Relaxed surfaces of TmNb2B6 (P6/mmm)

Miller indices refer to the conventional cell with roughly a = 3.1 Å, c = 10.3 Å. A slab's termination, or an adsorbate's site, needn't be the most stable one. Unless it was free, the lattice is the bulk crystal's, which may come from another functional.

A (0001) slab (12 B, 4 Nb and 2 Tm atoms), relaxed in RPBE:
18
Lattice="3.1532 0 0 0 5.4616 0 0 0 25.8002" pbc="T T F"
Tm 0 0 7.771
B 1.577 0.958 9.523
B 1.577 4.504 9.523
B 0 1.834 9.587
B 0 3.627 9.587
Nb 0 0 11.258
Nb 1.577 2.731 11.286
B 1.577 0.913 12.888
B 0 1.818 12.912
B 0 3.644 12.912
B 1.577 4.548 12.888
Nb 0 0 14.514
Nb 1.577 2.731 14.542
B 1.577 0.897 16.213
B 1.577 4.565 16.213
B 0 1.773 16.277
B 0 3.689 16.277
Tm 1.577 2.731 18.029

A (0001) slab with CO added as an adsorbate (24 B, 1 C, 8 Nb, 1 O and 4 Tm atoms), relaxed in RPBE with the first 26 atoms held:
38
Lattice="3.1532 5.4616 0 -3.1532 5.4616 0 0 0 25.8002" pbc="T T F"
Tm 0 0 6.521
Tm 0 5.462 6.521
B 0 1.834 8.337
B 0 3.627 8.337
B -1.577 4.504 8.273
B 1.577 4.504 8.273
B -1.577 6.42 8.273
B 1.577 6.42 8.273
B 0 7.296 8.337
B 0 9.089 8.337
Nb 0 0 10.008
Nb -1.577 2.731 10.036
Nb 1.577 2.731 10.036
Nb 0 5.462 10.008
B -1.577 4.548 11.638
B 1.577 4.548 11.638
B -1.577 6.375 11.638
B 1.577 6.375 11.638
B 0 1.818 11.662
B 0 3.644 11.662
B 0 7.279 11.662
B 0 9.105 11.662
Nb 0 0 13.264
Nb -1.577 2.731 13.292
Nb 1.577 2.731 13.292
Nb 0 5.462 13.264
B 0.004 1.77 15.011
B 0.004 3.692 15.011
B -1.573 4.566 14.959
B 1.573 4.573 14.961
B -1.581 6.35 14.961
B 1.58 6.357 14.959
B -0.001 7.235 15.017
B -0.001 9.15 15.017
Tm -1.552 8.192 16.782
Tm 1.556 8.192 16.781
C 0.076 8.191 18.565
O -1.053 8.191 19.063

A (0001) slab with CO added as an adsorbate (24 B, 1 C, 8 Nb, 1 O and 4 Tm atoms), relaxed in RPBE with the first 26 atoms held:
38
Lattice="3.1532 5.4616 0 -3.1532 5.4616 0 0 0 25.8002" pbc="T T F"
Tm 0 0 6.521
Tm 0 5.462 6.521
B 0 1.834 8.337
B 0 3.627 8.337
B -1.577 4.504 8.273
B 1.577 4.504 8.273
B -1.577 6.42 8.273
B 1.577 6.42 8.273
B 0 7.296 8.337
B 0 9.089 8.337
Nb 0 0 10.008
Nb -1.577 2.731 10.036
Nb 1.577 2.731 10.036
Nb 0 5.462 10.008
B -1.577 4.548 11.638
B 1.577 4.548 11.638
B -1.577 6.375 11.638
B 1.577 6.375 11.638
B 0 1.818 11.662
B 0 3.644 11.662
B 0 7.279 11.662
B 0 9.105 11.662
Nb 0 0 13.264
Nb -1.577 2.731 13.292
Nb 1.577 2.731 13.292
Nb 0 5.462 13.264
B 1.574 6.356 14.948
B 0.002 1.791 15.013
B 0.01 3.69 15.002
B -1.582 4.58 14.982
B 1.585 4.573 14.955
B -1.575 6.37 14.953
B -0.008 7.25 14.992
B 0.006 9.14 15.034
Tm -1.548 2.699 16.791
Tm 1.553 2.743 16.794
C -0.441 4.56 17.744
O 0.082 5.586 18.078

A (0001) slab with CO added as an adsorbate (24 B, 1 C, 8 Nb, 1 O and 4 Tm atoms), relaxed in RPBE with the first 26 atoms held:
38
Lattice="3.1532 5.4616 0 -3.1532 5.4616 0 0 0 25.8002" pbc="T T F"
Tm 0 0 6.521
Tm 0 5.462 6.521
B 0 1.834 8.337
B 0 3.627 8.337
B -1.577 4.504 8.273
B 1.577 4.504 8.273
B -1.577 6.42 8.273
B 1.577 6.42 8.273
B 0 7.296 8.337
B 0 9.089 8.337
Nb 0 0 10.008
Nb -1.577 2.731 10.036
Nb 1.577 2.731 10.036
Nb 0 5.462 10.008
B -1.577 4.548 11.638
B 1.577 4.548 11.638
B -1.577 6.375 11.638
B 1.577 6.375 11.638
B 0 1.818 11.662
B 0 3.644 11.662
B 0 7.279 11.662
B 0 9.105 11.662
Nb 0 0 13.264
Nb -1.577 2.731 13.292
Nb 1.577 2.731 13.292
Nb 0 5.462 13.264
B 1.576 6.377 14.919
B -0.001 1.792 14.984
B -0.004 3.685 15.029
B -1.572 4.572 14.972
B 1.575 4.587 14.991
B -1.579 6.354 14.957
B -0.003 7.256 15.011
B 0.013 9.153 15.008
Tm 1.572 8.109 16.81
Tm -1.56 8.206 16.781
C 2.177 4.825 17.695
O 2.429 5.949 18.053
